Relaxed structures from a DFT study of the aqueous cleavage of the Si-O bond of Si(OH)3-OSi(OH)3 (a cluster model of SiO2) by acid hydrolysis with H3O⁺; 1 further explicit water

They can include metastable forms and fragments. Learned potentials proposed many of the starting structures.

The reactants' complex (11 H, 9 O and 2 Si atoms, charge +1, singlet), relaxed in B3LYP-D4 in a continuum of water:
22
pbc="F F F"
O -0.452 2.417 0.129
Si 0.246 1.424 -0.942
O -0.834 0.714 -1.977
O 1.274 2.268 -1.875
O 0.956 0.159 -0.221
Si 1.084 -1.085 0.81
O 2.606 -1.641 0.934
O 0.22 -2.285 0.064
O 0.523 -0.711 2.281
O -1.405 1.207 2.37
O -1.08 -1.828 -2.092
H -0.855 2.034 0.949
H -1.409 1.258 -2.539
H 1.863 2.924 -1.472
H 3.236 -1.188 1.515
H 0.141 -3.163 0.471
H -0.212 -0.051 2.371
H -2.321 0.89 2.314
H -1.374 1.762 3.167
H -0.561 -2.108 -1.25
H -0.622 -2.194 -2.872
H -1.022 -0.803 -2.134

The products' complex (11 H, 9 O and 2 Si atoms, charge +1, singlet), relaxed in B3LYP-D4 in a continuum of water:
22
pbc="F F F"
O 1.731 0.502 1.506
Si 0.391 -0.233 2.14
O 0.633 -0.285 3.745
O 0.126 -1.724 1.569
O -0.873 0.695 1.657
Si -1.287 -0.364 -1.727
O -2.332 0.054 -0.564
O -0.346 -1.563 -1.122
O -0.232 0.843 -2.137
O 1.906 1.484 -0.868
O -2.083 -0.742 -3.09
H 2.611 0.266 1.842
H 0.051 -0.814 4.312
H -0.058 -1.809 0.604
H -1.944 0.313 0.305
H 0.377 -1.932 -1.655
H -0.548 1.6 -2.658
H 1.061 1.217 -1.386
H 2.676 1.092 -1.32
H 1.856 1.091 0.078
H -2.847 -1.34 -3.062
H -0.869 1.65 1.83

An intermediate (11 H, 9 O and 2 Si atoms, charge +1, singlet), relaxed in B3LYP-D4 in a continuum of water:
22
pbc="F F F"
O 1.89 -0.921 1.699
Si 0.272 -1.033 1.658
O -0.524 -0.102 2.725
O -0.169 -2.579 1.868
O -0.124 -0.594 0.083
Si 0.101 1.006 -0.752
O 1.411 0.554 -1.632
O 0.303 1.731 0.711
O -1.401 0.904 -1.399
O 0.339 2.741 -1.692
O -1.156 -2.299 -1.364
H 2.36 -1 2.543
H -0.475 0.854 2.545
H -1.1 -2.808 2.016
H 1.779 -0.324 -1.452
H 0.623 2.643 0.758
H -1.636 1.523 -2.105
H 1.25 3.022 -1.889
H -0.587 -1.358 -0.533
H -0.147 3.529 -1.391
H -2.125 -2.291 -1.282
H -0.881 -3.199 -1.116
